Relaxed crystal structures

Sc4SnO (C2/c), relaxed in r2SCAN:
{"group": "C2/c", "cell": {"a": 14.094, "b": 5.305, "c": 6.479, "beta": 106.29}, "sites": [["Sc", "8f", 0.1058, 0.0536, 0.9286], ["Sc", "8f", 0.1986, 0.4549, 0.688], ["Sn", "4e", 0, 0.4292, 0.25], ["O", "4c", 0.25, 0.25, 0]]}

Ba2CuSn3 (Fmmm), relaxed in r2SCAN:
{"group": "Fmmm", "cell": {"a": 9.389, "b": 10.295, "c": 16.288}, "sites": [["Ba", "8f", 0.25, 0.25, 0.25], ["Ba", "8h", 0, 0.2395, 0], ["Cu", "8i", 0, 0, 0.3321], ["Sn", "8i", 0, 0, 0.1746], ["Sn", "16n", 0.2336, 0, 0.4126]]}

ZnSn2As3 (Cc), relaxed in r2SCAN:
{"group": "Cc", "cell": {"a": 7.227, "b": 12.609, "c": 7.716, "beta": 110.97}, "sites": [["Zn", "4a", 0, 0.0817, 0], ["Sn", "4a", 0.006, 0.2406, 0.505], ["Sn", "4a", 0.0143, 0.4176, -0.0056], ["As", "4a", 0.3713, 0.0853, 0.1176], ["As", "4a", 0.3991, 0.2565, 0.631], ["As", "4a", 0.4046, 0.4303, 0.1557]]}

Ca3NiSn3 (C2/m), relaxed in r2SCAN:
{"group": "C2/m", "cell": {"a": 11.223, "b": 4.613, "c": 15.069, "beta": 110.06}, "sites": [["Ca", "4i", 0.0279, 0, 0.3876], ["Ca", "4i", 0.0946, 0, 0.917], ["Ca", "4i", 0.2444, 0, 0.2363], ["Ni", "4i", 0.2547, 0, 0.601], ["Sn", "4i", 0.3465, 0, 0.4586], ["Sn", "4i", 0.3812, 0, 0.9214], ["Sn", "4i", 0.4574, 0, 0.7537]]}
